Relaxed structures: V2Pt6B

In V2Pt6B, every V atom was replaced by Sc or Zr. Each began in the structure of V2Pt6B, and the atoms and the lattice relaxed within its symmetry.

V2Pt6B (Fm-3m), spin-polarized, relaxed in OFR2 (VASP):
{"group": "Fm-3m", "cell": {"a": 8.02}, "sites": [["B", "4a", 0, 0, 0], ["Pt", "24e", 0, 0, 0.2586], ["V", "8c", 0.25, 0.25, 0.25]]}

Sc2Pt6B (Fm-3m), relaxed in PBEsol (VASP):
{"group": "Fm-3m", "cell": {"a": 8.135}, "sites": [["B", "4a", 0, 0, 0], ["Pt", "24e", 0, 0, 0.2578], ["Sc", "8c", 0.25, 0.25, 0.25]]}

Sc2Pt6B (Fm-3m), relaxed in OFR2 (VASP):
{"group": "Fm-3m", "cell": {"a": 8.155}, "sites": [["B", "4a", 0, 0, 0], ["Pt", "24e", 0, 0, 0.2579], ["Sc", "8c", 0.25, 0.25, 0.25]]}

Zr2Pt6B (Fm-3m), unstable to distortion according to a learned potential, relaxed in OFR2 (VASP):
{"group": "Fm-3m", "cell": {"a": 8.232}, "sites": [["B", "4a", 0, 0, 0], ["Pt", "24e", 0, 0, 0.2597], ["Zr", "8c", 0.25, 0.25, 0.25]]}

Zr2Pt6B (Fm-3m), held on the lattice of V2Pt6B, relaxed in r2SCAN (VASP):
{"group": "Fm-3m", "cell": {"a": 8.072}, "sites": [["B", "4a", 0, 0, 0], ["Pt", "24e", 0, 0, 0.2597], ["Zr", "8c", 0.25, 0.25, 0.25]]}

Zr2Pt6B (Fm-3m), held on the lattice of V2Pt6B, relaxed in PBEsol (VASP):
{"group": "Fm-3m", "cell": {"a": 7.995}, "sites": [["B", "4a", 0, 0, 0], ["Pt", "24e", 0, 0, 0.2605], ["Zr", "8c", 0.25, 0.25, 0.25]]}

Zr2Pt6B (Fm-3m), held on the lattice of V2Pt6B, relaxed in OFR2 (VASP):
{"group": "Fm-3m", "cell": {"a": 8.02}, "sites": [["B", "4a", 0, 0, 0], ["Pt", "24e", 0, 0, 0.2604], ["Zr", "8c", 0.25, 0.25, 0.25]]}
